Relaxed structures from a DFT study of Mn on Al's site in AlN (P63mc)

They can include metastable forms and reference structures, such as a clean host or a free molecule. Learned potentials proposed many of the starting structures, and made any amorphous part.

A periodic cell (Al149MnN150, charge +1, net moment 3 μB), relaxed in DD-r2SCAN (23.6% exact exchange):
300
Lattice="15.468 0 0 -7.734 13.3956 0 0 0 14.8518" pbc="T T T"
Al 0.004 1.79 0
Al 3.093 1.784 -0.001
Al 6.181 1.79 0
Al 9.258 1.826 0.008
Al 12.395 1.825 0.007
Al -1.541 4.476 0
Al 1.546 4.46 -0.001
Al 4.639 4.46 -0.001
Al 7.727 4.476 0
Al 10.827 4.479 -0.001
Al -3.094 7.149 -0.001
Al -0.001 7.138 0
Al 3.093 7.121 0.001
Al 6.187 7.137 0
Al 9.28 7.149 -0.001
Al -4.641 9.824 0
Al -1.546 9.82 0.002
Al 1.554 9.771 0.015
Al 4.634 9.77 0.015
Al 7.733 9.82 0.002
Al -6.187 12.502 -0.001
Al -3.095 12.502 -0.001
Al -0.016 12.523 0.013
Al 6.203 12.521 0.013
N 3.094 12.504 1.82
N -0.002 1.785 1.89
N 3.093 1.783 1.89
N 6.188 1.785 1.89
N 9.275 1.795 1.89
N 12.379 1.795 1.89
N -1.545 4.468 1.891
N 1.546 4.462 1.89
N 4.64 4.462 1.89
N 7.731 4.468 1.891
N 10.827 4.468 1.89
N -3.093 7.146 1.89
N 0.001 7.143 1.89
N 3.093 7.138 1.891
N 6.185 7.143 1.89
N 9.279 7.146 1.89
N -4.641 9.824 1.89
N -1.544 9.824 1.891
N 1.549 9.813 1.893
N 4.638 9.812 1.893
N 7.73 9.824 1.891
N -6.19 12.501 1.889
N -3.092 12.502 1.889
N 0.002 12.504 1.889
N 6.184 12.504 1.889
Al 1.547 0.893 2.476
Al 4.639 0.893 2.476
Al 7.729 0.899 2.482
Al 10.827 0.933 2.461
Al 13.924 0.899 2.482
Al 0 3.572 2.477
Al 3.093 3.569 2.476
Al 6.186 3.572 2.477
Al 9.278 3.586 2.48
Al 12.376 3.586 2.48
Al 1.545 6.245 2.478
Al 4.641 6.245 2.478
Al -1.548 6.253 2.477
Al 7.734 6.253 2.477
Al 10.827 6.257 2.476
Al -3.095 8.931 2.476
Al -0.007 8.922 2.482
Al 3.093 8.915 2.488
Al 6.193 8.921 2.482
Al 9.281 8.931 2.476
Al -4.641 11.609 2.476
Al -1.553 11.607 2.479
Al 1.522 11.587 2.468
Al 4.665 11.587 2.468
Al 7.739 11.607 2.479
N 10.827 0.883 4.345
N 1.556 11.613 4.348
N 4.63 11.613 4.348
N 1.545 0.892 4.366
N 4.641 0.892 4.366
N 7.735 0.892 4.367
N 13.919 0.892 4.367
N -0.002 3.571 4.366
N 3.093 3.57 4.366
N 6.188 3.571 4.367
N 9.281 3.572 4.367
N 12.373 3.572 4.367
N 1.546 6.25 4.367
N 4.64 6.25 4.367
N -1.547 6.252 4.367
N 7.733 6.252 4.367
N 10.827 6.253 4.366
N -3.093 8.932 4.366
N 0.001 8.932 4.369
N 3.093 8.928 4.371
N 6.185 8.932 4.369
N 9.279 8.932 4.366
N -4.641 11.611 4.366
N -1.543 11.61 4.366
N 7.73 11.61 4.366
Al 9.279 1.787 4.949
Al 12.374 1.787 4.949
Al 0.001 1.786 4.953
Al 3.093 1.785 4.951
Al 6.185 1.786 4.953
Al -1.546 4.466 4.952
Al 1.546 4.463 4.952
Al 4.639 4.463 4.952
Al 7.732 4.466 4.952
Al 10.827 4.469 4.953
Al -3.094 7.146 4.952
Al 0 7.143 4.953
Al 3.093 7.139 4.955
Al 6.186 7.142 4.954
Al 9.28 7.146 4.952
Al -4.641 9.824 4.952
Al -1.548 9.823 4.954
Al 1.548 9.822 4.953
Al 4.639 9.821 4.953
Al 7.734 9.823 4.954
Al -6.188 12.503 4.953
Al -3.094 12.503 4.952
Al 0 12.504 4.951
Al 3.093 12.503 4.96
Al 6.186 12.504 4.951
N -0.002 1.784 6.843
N 3.093 1.784 6.842
N 6.188 1.784 6.843
N 9.283 1.784 6.84
N 12.371 1.784 6.84
N -1.547 4.465 6.842
N 1.546 4.464 6.842
N 4.64 4.464 6.842
N 7.733 4.465 6.842
N 10.827 4.466 6.842
N -3.094 7.145 6.842
N 0 7.145 6.843
N 3.093 7.144 6.844
N 6.186 7.145 6.843
N 9.28 7.145 6.842
N -4.641 9.824 6.842
N -1.546 9.824 6.843
N 1.547 9.828 6.843
N 4.639 9.828 6.843
N 7.733 9.824 6.843
N -6.189 12.502 6.843
N -3.093 12.502 6.843
N 0.004 12.501 6.842
N 3.093 12.504 6.846
N 6.182 12.501 6.842
Al 1.546 0.893 7.427
Al 4.64 0.893 7.427
Al 7.734 0.893 7.426
Al 10.827 0.896 7.431
Al 13.92 0.893 7.426
Al -0.001 3.572 7.426
Al 3.093 3.571 7.426
Al 6.187 3.572 7.426
Al 9.28 3.574 7.424
Al 12.374 3.574 7.424
Al 1.546 6.249 7.426
Al 4.64 6.249 7.426
Al -1.548 6.252 7.425
Al 7.734 6.252 7.425
Al 10.827 6.253 7.426
Al -3.095 8.931 7.426
Al -0.001 8.93 7.426
Al 3.093 8.928 7.425
Al 6.187 8.93 7.426
Al 9.281 8.931 7.426
Al -4.641 11.609 7.426
Al -1.547 11.609 7.427
Al 1.546 11.609 7.434
Al 4.64 11.609 7.434
Al 7.733 11.609 7.427
N 1.545 0.892 9.318
N 4.64 0.892 9.318
N 7.735 0.892 9.32
N 10.827 0.895 9.326
N 13.919 0.892 9.32
N -0.001 3.571 9.317
N 3.093 3.57 9.317
N 6.187 3.571 9.317
N 9.28 3.574 9.316
N 12.374 3.574 9.316
N 1.546 6.249 9.317
N 4.64 6.249 9.317
N -1.547 6.253 9.316
N 7.733 6.253 9.316
N 10.827 6.253 9.317
N -3.093 8.932 9.317
N 0.001 8.931 9.318
N 3.093 8.929 9.318
N 6.185 8.931 9.318
N 9.28 8.932 9.317
N -4.641 11.61 9.318
N -1.545 11.611 9.32
N 1.549 11.611 9.33
N 4.637 11.61 9.33
N 7.731 11.611 9.32
Al 0.001 1.787 9.9
Al 3.093 1.785 9.9
Al 6.185 1.787 9.9
Al 9.277 1.793 9.899
Al 12.377 1.793 9.899
Al -1.546 4.467 9.898
Al 1.547 4.463 9.899
Al 4.639 4.463 9.899
Al 7.732 4.467 9.898
Al 10.827 4.469 9.899
Al -3.094 7.146 9.9
Al 0 7.142 9.899
Al 3.093 7.138 9.898
Al 6.186 7.142 9.899
Al 9.28 7.146 9.899
Al -4.641 9.824 9.9
Al -1.548 9.823 9.9
Al 1.546 9.817 9.898
Al 4.64 9.817 9.897
Al 7.734 9.822 9.9
Al -6.187 12.503 9.9
Al -3.095 12.503 9.9
Al -0.003 12.504 9.901
Al 3.093 12.509 9.901
Al 6.189 12.504 9.902
N -0.002 1.784 11.793
N 3.093 1.783 11.792
N 6.188 1.785 11.793
N 9.277 1.793 11.794
N 12.376 1.793 11.794
N -1.545 4.468 11.79
N 1.546 4.462 11.791
N 4.639 4.462 11.791
N 7.731 4.468 11.79
N 10.827 4.469 11.791
N -3.093 7.147 11.791
N 0.002 7.144 11.791
N 3.093 7.139 11.79
N 6.184 7.144 11.791
N 9.279 7.147 11.791
N -4.641 9.824 11.792
N -1.544 9.824 11.793
N 1.55 9.821 11.796
N 4.636 9.82 11.796
N 7.731 9.824 11.793
N -6.19 12.501 11.794
N -3.092 12.501 11.794
N 0.006 12.501 11.804
N 3.093 12.514 11.817
N 6.18 12.501 11.804
Al 1.548 11.601 12.341
Al 4.638 11.6 12.342
Al 1.547 0.893 12.374
Al 4.639 0.893 12.374
Al 7.732 0.899 12.374
Al 10.827 0.922 12.359
Al 13.922 0.898 12.375
Al 0 3.573 12.374
Al 3.093 3.57 12.374
Al 6.186 3.573 12.374
Al 9.278 3.585 12.374
Al 12.376 3.585 12.374
Al 1.545 6.246 12.373
Al 4.641 6.246 12.373
Al -1.547 6.254 12.373
Al 7.733 6.254 12.373
Al 10.827 6.257 12.374
Al -3.095 8.931 12.375
Al -0.003 8.925 12.373
Al 3.093 8.916 12.373
Al 6.19 8.925 12.373
Al 9.281 8.931 12.375
Al -4.641 11.609 12.374
Al -1.549 11.607 12.374
Al 7.735 11.607 12.374
N 1.544 0.89 14.267
N 4.642 0.891 14.267
N 7.74 0.896 14.268
N 13.913 0.895 14.269
N 10.825 0.964 14.273
N -0.003 3.571 14.266
N 3.093 3.568 14.266
N 6.188 3.572 14.266
N 9.275 3.592 14.265
N 12.378 3.592 14.266
N 1.544 6.245 14.266
N 4.642 6.245 14.266
N -1.547 6.257 14.265
N 7.733 6.257 14.265
N 10.827 6.26 14.266
N -3.092 8.935 14.267
N 0.002 8.929 14.267
N 3.093 8.909 14.266
N 6.185 8.928 14.266
N 9.278 8.935 14.267
N -4.641 11.61 14.266
N -1.532 11.609 14.268
N 1.572 11.578 14.282
N 4.616 11.575 14.282
N 7.719 11.609 14.268
Mn 3.094 12.522 14.8

A periodic cell (Al149MnN150, net moment 4 μB), relaxed in DD-r2SCAN (23.6% exact exchange):
300
Lattice="15.468 0 0 -7.734 13.3956 0 0 0 14.8518" pbc="T T T"
Al 0.003 1.788 0
Al 3.093 1.788 0
Al 6.183 1.788 0
Al 9.267 1.809 0.001
Al 12.387 1.809 0.001
Al -1.542 4.472 0.001
Al 1.548 4.464 0
Al 4.638 4.464 0
Al 7.728 4.472 0.001
Al -3.094 7.144 -0.001
Al -0.004 7.136 0.001
Al 3.093 7.14 0
Al 6.19 7.136 0.001
Al 9.28 7.144 -0.001
Al -4.641 9.824 -0.001
Al 1.533 9.8 0.001
Al 4.653 9.8 0.001
Al -6.179 12.504 0.001
Al -3.103 12.504 0.001
Al -0.027 12.503 0.001
Al 6.213 12.503 0.001
N 0.002 1.788 1.892
N 3.093 1.787 1.892
N 6.184 1.788 1.892
N 9.273 1.793 1.893
N 12.381 1.793 1.893
N -1.545 4.467 1.894
N 1.547 4.465 1.892
N 4.639 4.465 1.892
N 7.73 4.467 1.894
N 10.827 4.466 1.892
N -3.094 7.144 1.892
N -0.001 7.141 1.894
N 3.093 7.142 1.892
N 6.187 7.141 1.894
N 9.28 7.144 1.892
N -4.641 9.824 1.892
N -1.548 9.823 1.892
N 1.544 9.814 1.893
N 4.642 9.814 1.893
N 7.734 9.823 1.892
N -6.185 12.504 1.894
N -3.097 12.504 1.894
N -0.01 12.505 1.893
N 3.093 12.503 1.884
N 6.196 12.505 1.893
Al 1.548 0.894 2.476
Al 4.638 0.894 2.476
Al 7.73 0.895 2.476
Al 10.827 0.918 2.463
Al 13.924 0.895 2.476
Al 0.001 3.573 2.476
Al 3.093 3.572 2.476
Al 6.185 3.573 2.476
Al 9.278 3.578 2.477
Al 12.376 3.578 2.477
Al 1.546 6.25 2.476
Al 4.64 6.25 2.476
Al -1.548 6.252 2.478
Al 7.734 6.252 2.478
Al 10.827 6.252 2.475
Al -3.095 8.93 2.475
Al -0.005 8.925 2.477
Al 3.093 8.926 2.476
Al 6.19 8.925 2.477
Al 9.281 8.93 2.475
Al -4.641 11.609 2.478
Al -1.554 11.609 2.477
Al 1.525 11.597 2.463
Al 4.661 11.597 2.463
Al 7.74 11.609 2.477
N 1.546 0.893 4.367
N 4.64 0.893 4.367
N 7.733 0.893 4.367
N 10.827 0.89 4.354
N 13.921 0.893 4.367
N 0 3.572 4.367
N 3.093 3.572 4.367
N 6.186 3.572 4.367
N 9.28 3.573 4.368
N 12.373 3.573 4.368
N -1.548 6.252 4.368
N 1.546 6.251 4.367
N 4.64 6.251 4.367
N 7.734 6.252 4.368
N 10.827 6.252 4.366
N -3.095 8.93 4.366
N -0.001 8.931 4.368
N 3.093 8.93 4.367
N 6.187 8.931 4.368
N 9.28 8.93 4.366
N -4.641 11.609 4.368
N -1.548 11.609 4.368
N 1.549 11.611 4.354
N 4.637 11.611 4.354
N 7.733 11.609 4.368
Al 9.28 1.786 4.948
Al 12.374 1.786 4.948
Al 1.547 9.824 4.948
Al 4.639 9.824 4.948
Al 0 12.503 4.949
Al 3.093 12.503 4.949
Al 6.186 12.503 4.948
Al 0 1.787 4.951
Al 3.093 1.786 4.951
Al 6.186 1.787 4.951
Al -1.547 4.465 4.951
Al 1.546 4.465 4.951
Al 4.639 4.465 4.951
Al 7.733 4.465 4.951
Al 10.827 4.466 4.951
Al -3.095 7.145 4.951
Al -0.001 7.144 4.951
Al 3.093 7.144 4.951
Al 6.186 7.144 4.951
Al 9.281 7.145 4.951
Al -4.641 9.823 4.951
Al -1.548 9.823 4.951
Al 7.734 9.823 4.951
Al -6.188 12.503 4.951
Al -3.095 12.503 4.951
N -0.001 1.786 6.842
N 3.093 1.786 6.842
N 6.187 1.786 6.842
N 9.283 1.784 6.841
N 12.371 1.784 6.841
N -1.548 4.465 6.842
N 1.546 4.465 6.842
N 4.64 4.465 6.842
N 7.733 4.465 6.842
N 10.827 4.466 6.841
N -3.095 7.145 6.842
N 0 7.145 6.842
N 3.093 7.145 6.842
N 6.186 7.145 6.842
N 9.28 7.145 6.842
N -4.641 9.823 6.842
N -1.548 9.823 6.841
N 1.546 9.827 6.841
N 4.64 9.827 6.841
N 7.734 9.823 6.841
N -6.188 12.503 6.842
N -3.094 12.503 6.842
N 0.002 12.501 6.841
N 3.093 12.503 6.84
N 6.184 12.501 6.841
Al 1.546 0.893 7.426
Al 4.64 0.893 7.426
Al 7.734 0.893 7.424
Al 10.827 0.891 7.431
Al 13.92 0.893 7.424
Al -0.001 3.572 7.426
Al 3.093 3.572 7.426
Al 6.186 3.572 7.426
Al 9.281 3.572 7.425
Al 12.373 3.572 7.425
Al -1.548 6.252 7.425
Al 1.546 6.251 7.426
Al 4.64 6.251 7.426
Al 7.734 6.252 7.425
Al 10.827 6.252 7.426
Al -3.094 8.93 7.426
Al -0.001 8.931 7.425
Al 3.093 8.931 7.424
Al 6.187 8.931 7.425
Al 9.28 8.93 7.426
Al -4.641 11.609 7.425
Al -1.547 11.609 7.425
Al 1.548 11.611 7.431
Al 4.638 11.611 7.431
Al 7.733 11.609 7.425
N 1.546 0.893 9.316
N 4.64 0.893 9.316
N 7.733 0.893 9.315
N 10.827 0.889 9.326
N 13.921 0.893 9.315
N 0 3.572 9.316
N 3.093 3.572 9.317
N 6.186 3.572 9.316
N 9.28 3.572 9.315
N 12.373 3.572 9.315
N -1.548 6.252 9.316
N 1.546 6.251 9.316
N 4.64 6.251 9.316
N 7.734 6.252 9.316
N 10.827 6.251 9.317
N -3.094 8.931 9.317
N -0.001 8.931 9.315
N 3.093 8.93 9.315
N 6.187 8.931 9.315
N 9.28 8.931 9.317
N -4.641 11.609 9.316
N -1.547 11.609 9.315
N 1.55 11.612 9.326
N 4.636 11.612 9.326
N 7.733 11.609 9.315
Al 0 1.786 9.901
Al 3.093 1.786 9.901
Al 6.186 1.786 9.901
Al 9.278 1.788 9.901
Al 12.376 1.788 9.901
Al -1.547 4.466 9.9
Al 1.546 4.465 9.901
Al 4.64 4.465 9.901
Al 7.733 4.466 9.9
Al 10.827 4.465 9.902
Al -3.094 7.144 9.901
Al -0.001 7.144 9.9
Al 3.093 7.144 9.901
Al 6.187 7.144 9.9
Al 9.28 7.144 9.901
Al -4.641 9.824 9.901
Al -1.547 9.824 9.902
Al 1.546 9.821 9.901
Al 4.64 9.821 9.901
Al 7.733 9.824 9.902
Al -6.187 12.503 9.9
Al -3.095 12.503 9.9
Al -0.003 12.504 9.901
Al 3.093 12.503 9.924
Al 6.189 12.504 9.901
N 0.001 1.787 11.792
N 3.093 1.787 11.792
N 6.185 1.787 11.792
N 9.275 1.791 11.79
N 12.379 1.791 11.79
N -1.545 4.467 11.79
N 1.547 4.465 11.792
N 4.639 4.465 11.792
N 7.731 4.467 11.79
N 10.827 4.465 11.793
N -3.094 7.144 11.792
N -0.001 7.142 11.79
N 3.093 7.143 11.792
N 6.187 7.142 11.79
N 9.28 7.144 11.792
N -4.641 9.824 11.792
N -1.548 9.823 11.793
N 1.545 9.817 11.79
N 4.641 9.817 11.79
N 7.733 9.823 11.793
N -6.186 12.504 11.79
N -3.096 12.504 11.79
N -0.007 12.505 11.79
N 3.093 12.503 11.838
N 6.193 12.505 11.79
Al 1.547 0.893 12.376
Al 4.639 0.893 12.376
Al 7.731 0.894 12.377
Al 10.827 0.916 12.382
Al 13.923 0.894 12.377
Al 0 3.573 12.376
Al 3.093 3.572 12.376
Al 6.186 3.573 12.376
Al 9.277 3.577 12.378
Al 12.377 3.577 12.378
Al -1.547 6.251 12.376
Al 1.546 6.25 12.376
Al 4.64 6.25 12.376
Al 7.733 6.251 12.376
Al 10.827 6.252 12.377
Al -3.095 8.93 12.377
Al -0.003 8.926 12.378
Al 3.093 8.928 12.377
Al 6.189 8.926 12.378
Al 9.281 8.93 12.377
Al -4.641 11.61 12.376
Al -1.553 11.61 12.378
Al 1.526 11.598 12.382
Al 4.66 11.598 12.382
Al 7.739 11.61 12.378
N 1.549 0.894 14.268
N 4.637 0.894 14.268
N 7.729 0.896 14.269
N 13.925 0.896 14.269
N 10.827 1.005 14.262
N 0.002 3.574 14.268
N 3.093 3.572 14.267
N 6.184 3.574 14.268
N 9.269 3.592 14.268
N 12.384 3.592 14.268
N 1.546 6.249 14.268
N 4.64 6.249 14.268
N -1.548 6.252 14.267
N 7.734 6.252 14.267
N 10.827 6.254 14.268
N -3.097 8.929 14.268
N -0.013 8.911 14.268
N 3.093 8.925 14.269
N 6.198 8.911 14.268
N 9.282 8.929 14.268
N -4.641 11.609 14.267
N -1.57 11.609 14.268
N 1.449 11.554 14.262
N 4.737 11.554 14.262
N 7.756 11.609 14.268
Al 10.827 4.468 14.85
Al -1.55 9.822 14.85
Al 7.736 9.822 14.85
Mn 3.093 12.503 14.829

A periodic cell (Al149MnN150, charge -1, net moment 5 μB), relaxed in DD-r2SCAN (23.6% exact exchange):
300
Lattice="15.468 0 0 -7.734 13.3956 0 0 0 14.8518" pbc="T T T"
Al -0.004 1.785 -0.001
Al 3.092 1.788 0.001
Al 6.188 1.785 -0.001
Al -1.543 4.471 0.003
Al 1.547 4.464 0.001
Al 4.637 4.464 0.001
Al 7.727 4.471 0.002
Al -3.094 7.144 0
Al -0.003 7.137 0.003
Al 3.092 7.147 -0.001
Al 6.188 7.137 0.002
Al 9.279 7.144 -0.001
Al -4.642 9.825 0
Al -6.181 12.505 0.003
Al -3.102 12.505 0.003
Mn 3.092 12.503 0.006
N 0 1.787 1.893
N 3.092 1.788 1.893
N 6.185 1.787 1.893
N 9.277 1.792 1.896
N 12.375 1.792 1.896
N -1.545 4.468 1.895
N 1.546 4.465 1.893
N 4.638 4.465 1.893
N 7.729 4.468 1.895
N 10.826 4.467 1.892
N -3.094 7.144 1.893
N -0.002 7.14 1.895
N 3.092 7.143 1.893
N 6.186 7.14 1.895
N 9.279 7.144 1.892
N -4.642 9.824 1.892
N -1.55 9.823 1.892
N 1.541 9.819 1.896
N 4.643 9.819 1.896
N 7.734 9.823 1.892
N -6.185 12.505 1.895
N -3.099 12.504 1.895
N -0.008 12.502 1.896
N 6.192 12.502 1.896
N 3.092 12.503 2.081
Al 1.545 0.894 2.475
Al 4.64 0.894 2.475
Al 7.738 0.89 2.473
Al 10.826 0.895 2.495
Al 13.915 0.89 2.473
Al -0.001 3.571 2.475
Al 3.092 3.572 2.476
Al 6.186 3.571 2.475
Al 9.279 3.572 2.474
Al 12.374 3.572 2.474
Al -1.548 6.251 2.477
Al 1.546 6.252 2.475
Al 4.638 6.252 2.475
Al 7.733 6.251 2.477
Al 10.826 6.251 2.474
Al -3.094 8.931 2.474
Al -0.001 8.93 2.474
Al 3.092 8.937 2.473
Al 6.185 8.93 2.474
Al 9.279 8.931 2.473
Al -4.642 11.61 2.477
Al -1.548 11.611 2.474
Al 1.543 11.609 2.495
Al 4.641 11.609 2.495
Al 7.733 11.611 2.474
N 1.547 0.894 4.367
N 4.638 0.894 4.367
N 7.731 0.894 4.369
N 10.826 0.918 4.394
N 13.921 0.894 4.369
N 0 3.573 4.368
N 3.092 3.572 4.368
N 6.184 3.573 4.368
N 9.277 3.578 4.368
N 12.375 3.578 4.368
N 1.545 6.25 4.368
N 4.639 6.25 4.368
N -1.549 6.252 4.369
N 7.734 6.252 4.369
N 10.826 6.253 4.366
N -3.096 8.93 4.366
N -0.006 8.926 4.368
N 3.092 8.929 4.369
N 6.19 8.926 4.368
N 9.281 8.93 4.366
N -4.642 11.609 4.369
N -1.555 11.609 4.368
N 1.524 11.597 4.394
N 4.661 11.597 4.394
N 7.739 11.609 4.368
Al -0.002 1.786 4.949
Al 6.186 1.786 4.949
Al 10.826 4.466 4.949
Al 3.092 7.145 4.949
Al -1.549 9.823 4.949
Al 7.733 9.823 4.949
Al 3.092 12.503 4.913
Al 3.092 1.786 4.951
Al 9.277 1.792 4.955
Al 12.375 1.792 4.955
Al -1.547 4.467 4.95
Al 1.545 4.465 4.951
Al 4.639 4.465 4.951
Al 7.732 4.466 4.95
Al -3.095 7.145 4.95
Al -0.002 7.143 4.95
Al 6.186 7.143 4.95
Al 9.28 7.145 4.95
Al -4.642 9.823 4.95
Al 1.542 9.819 4.955
Al 4.643 9.819 4.955
Al -6.187 12.503 4.95
Al -3.096 12.503 4.95
Al -0.007 12.502 4.955
Al 6.192 12.502 4.955
N 0.002 1.788 6.84
N 3.092 1.787 6.842
N 6.182 1.788 6.839
N 9.275 1.791 6.845
N 12.378 1.791 6.845
N -1.547 4.467 6.841
N 1.546 4.465 6.842
N 4.638 4.465 6.842
N 7.731 4.467 6.841
N 10.826 4.468 6.84
N -3.095 7.145 6.842
N -0.002 7.142 6.841
N 3.092 7.14 6.84
N 6.186 7.142 6.841
N 9.28 7.145 6.842
N -4.642 9.823 6.842
N -1.55 9.823 6.84
N 1.544 9.817 6.845
N 4.64 9.817 6.845
N 7.735 9.823 6.84
N -6.186 12.504 6.841
N -3.097 12.504 6.841
N -0.008 12.505 6.845
N 3.092 12.503 6.824
N 6.192 12.505 6.845
Al 1.546 0.894 7.426
Al 4.639 0.893 7.426
Al 7.73 0.895 7.423
Al 10.826 0.889 7.414
Al 13.923 0.895 7.423
Al -0.001 3.572 7.426
Al 3.092 3.572 7.427
Al 6.185 3.572 7.426
Al 9.279 3.574 7.425
Al 12.373 3.574 7.425
Al -1.548 6.251 7.426
Al 1.545 6.251 7.426
Al 4.639 6.251 7.426
Al 7.733 6.251 7.426
Al 10.826 6.251 7.427
Al -3.095 8.931 7.427
Al -0.003 8.929 7.425
Al 3.092 8.928 7.423
Al 6.187 8.93 7.425
Al 9.279 8.931 7.427
Al -4.642 11.61 7.426
Al -1.55 11.609 7.425
Al 1.549 11.612 7.414
Al 4.636 11.612 7.414
Al 7.734 11.609 7.425
N 1.546 0.894 9.316
N 4.638 0.894 9.316
N 7.728 0.896 9.308
N 10.826 0.893 9.306
N 13.924 0.896 9.308
N -0.001 3.573 9.316
N 3.092 3.572 9.317
N 6.185 3.573 9.316
N 9.279 3.577 9.312
N 12.373 3.577 9.313
N -1.549 6.252 9.316
N 1.545 6.251 9.316
N 4.639 6.25 9.316
N 7.733 6.252 9.316
N 10.826 6.252 9.318
N -3.096 8.93 9.318
N -0.005 8.928 9.313
N 3.092 8.925 9.308
N 6.19 8.928 9.313
N 9.28 8.93 9.318
N -4.642 11.609 9.316
N -1.552 11.607 9.313
N 1.545 11.61 9.306
N 4.639 11.61 9.307
N 7.737 11.608 9.313
Al -0.002 1.786 9.903
Al 3.092 1.786 9.903
Al 6.186 1.786 9.902
Al 9.278 1.786 9.892
Al 12.374 1.786 9.892
Al -1.549 4.465 9.902
Al 1.545 4.466 9.903
Al 4.639 4.466 9.903
Al 7.733 4.465 9.902
Al 10.826 4.464 9.904
Al -3.095 7.144 9.903
Al -0.001 7.145 9.902
Al 3.092 7.145 9.902
Al 6.186 7.145 9.902
Al 9.279 7.144 9.903
Al -4.642 9.824 9.903
Al -1.547 9.824 9.904
Al 1.546 9.823 9.892
Al 4.638 9.823 9.892
Al 7.732 9.824 9.904
Al -6.189 12.503 9.902
Al -3.094 12.502 9.902
Al -0.002 12.504 9.892
Al 3.092 12.503 9.905
Al 6.186 12.504 9.892
N 0.002 1.788 11.792
N 3.092 1.787 11.793
N 6.183 1.788 11.792
N 9.269 1.793 11.771
N 12.384 1.793 11.772
N -1.546 4.467 11.79
N 1.546 4.465 11.792
N 4.638 4.465 11.792
N 7.73 4.467 11.79
N 10.826 4.465 11.793
N -3.095 7.145 11.793
N -0.002 7.142 11.79
N 3.092 7.141 11.792
N 6.186 7.142 11.79
N 9.279 7.145 11.793
N -4.642 9.824 11.794
N -1.548 9.824 11.794
N 1.545 9.811 11.772
N 4.639 9.811 11.771
N 7.732 9.824 11.794
N -6.186 12.504 11.79
N -3.098 12.504 11.79
N -0.012 12.509 11.772
N 3.092 12.503 11.793
N 6.197 12.509 11.772
Al 1.545 0.893 12.378
Al 4.64 0.893 12.378
Al 7.736 0.891 12.374
Al 10.826 0.909 12.377
Al 13.916 0.891 12.374
Al -0.002 3.572 12.378
Al 3.092 3.572 12.377
Al 6.186 3.572 12.378
Al 9.277 3.569 12.38
Al 12.375 3.569 12.38
Al 10.826 6.25 12.379
Al -1.547 6.251 12.379
Al 1.545 6.252 12.378
Al 4.639 6.252 12.378
Al 7.731 6.251 12.378
Al -3.093 8.931 12.38
Al 0.003 8.931 12.38
Al 3.092 8.935 12.374
Al 6.182 8.931 12.38
Al 9.278 8.932 12.38
Al -4.642 11.611 12.379
Al -1.546 11.613 12.38
Al 1.531 11.602 12.377
Al 4.653 11.602 12.377
Al 7.731 11.613 12.38
N 10.826 1.058 14.213
N 1.403 11.527 14.213
N 4.782 11.527 14.213
N 1.549 0.896 14.27
N 4.636 0.896 14.27
N 7.728 0.896 14.266
N 13.924 0.896 14.266
N 0.003 3.574 14.269
N 3.092 3.572 14.268
N 6.182 3.574 14.269
N 9.263 3.598 14.269
N 12.389 3.598 14.269
N 1.546 6.247 14.269
N 4.638 6.247 14.269
N -1.548 6.251 14.269
N 7.732 6.251 14.268
N 10.826 6.255 14.269
N -3.098 8.929 14.269
N -0.016 8.904 14.269
N 3.092 8.926 14.266
N 6.2 8.904 14.269
N 9.282 8.929 14.269
N -4.642 11.61 14.269
N -1.579 11.611 14.269
N 7.763 11.611 14.269
Al 9.283 1.801 14.848
Al 12.37 1.802 14.848
Al 10.826 4.463 14.848
Al -1.546 9.825 14.848
Al 1.53 9.819 14.847
Al 4.654 9.819 14.847
Al 7.731 9.825 14.848
Al -0.013 12.492 14.848
Al 6.197 12.492 14.847
